Relaxed crystal structures

Lu2RhAl4Si2 (I4/mmm), relaxed in r2SCAN:
{"group": "I4/mmm", "cell": {"a": 4.097, "c": 19.185}, "sites": [["Lu", "4e", 0, 0, 0.1873], ["Rh", "2a", 0, 0, 0], ["Al", "8g", 0, 0.5, 0.0714], ["Si", "4e", 0, 0, 0.3353]]}

La2PdAl4Ge2 (I4/mmm), relaxed in r2SCAN:
{"group": "I4/mmm", "cell": {"a": 4.34, "c": 20.093}, "sites": [["La", "4e", 0, 0, 0.1841], ["Pd", "2a", 0, 0, 0], ["Al", "8g", 0, 0.5, 0.0674], ["Ge", "4e", 0, 0, 0.3443]]}

Dy2PtAl4Si2 (I4/mmm), relaxed in r2SCAN:
{"group": "I4/mmm", "cell": {"a": 4.17, "c": 19.386}, "sites": [["Dy", "4e", 0, 0, 0.1884], ["Pt", "2a", 0, 0, 0], ["Al", "8g", 0, 0.5, 0.0719], ["Si", "4e", 0, 0, 0.3388]]}

Dy2RhAl4Si2 (I4/mmm), relaxed in r2SCAN:
{"group": "I4/mmm", "cell": {"a": 4.142, "c": 19.443}, "sites": [["Dy", "4e", 0, 0, 0.1866], ["Rh", "2a", 0, 0, 0], ["Al", "8g", 0, 0.5, 0.0699], ["Si", "4e", 0, 0, 0.3381]]}

Tb2OsAl4Si2 (I4/mmm), relaxed in r2SCAN:
{"group": "I4/mmm", "cell": {"a": 4.176, "c": 19.625}, "sites": [["Tb", "4e", 0, 0, 0.1848], ["Os", "2a", 0, 0, 0], ["Al", "8g", 0, 0.5, 0.0688], ["Si", "4e", 0, 0, 0.337]]}

La2RhAl4Ge2 (I4/mmm), relaxed in r2SCAN:
{"group": "I4/mmm", "cell": {"a": 4.293, "c": 20.347}, "sites": [["La", "4e", 0, 0, 0.1837], ["Rh", "2a", 0, 0, 0], ["Al", "8g", 0, 0.5, 0.065], ["Ge", "4e", 0, 0, 0.3465]]}

Tb2PdAl4Ge2 (I4/mmm), relaxed in r2SCAN:
{"group": "I4/mmm", "cell": {"a": 4.211, "c": 19.511}, "sites": [["Tb", "4e", 0, 0, 0.1867], ["Pd", "2a", 0, 0, 0], ["Al", "8g", 0, 0.5, 0.0706], ["Ge", "4e", 0, 0, 0.3371]]}

La2RhAl4Ge2 (I4/mmm), no spin, relaxed in r2SCAN:
{"group": "I4/mmm", "cell": {"a": 4.305, "c": 20.276}, "sites": [["La", "4e", 0, 0, 0.1825], ["Rh", "2a", 0, 0, 0], ["Al", "8g", 0, 0.5, 0.0651], ["Ge", "4e", 0, 0, 0.3444]]}
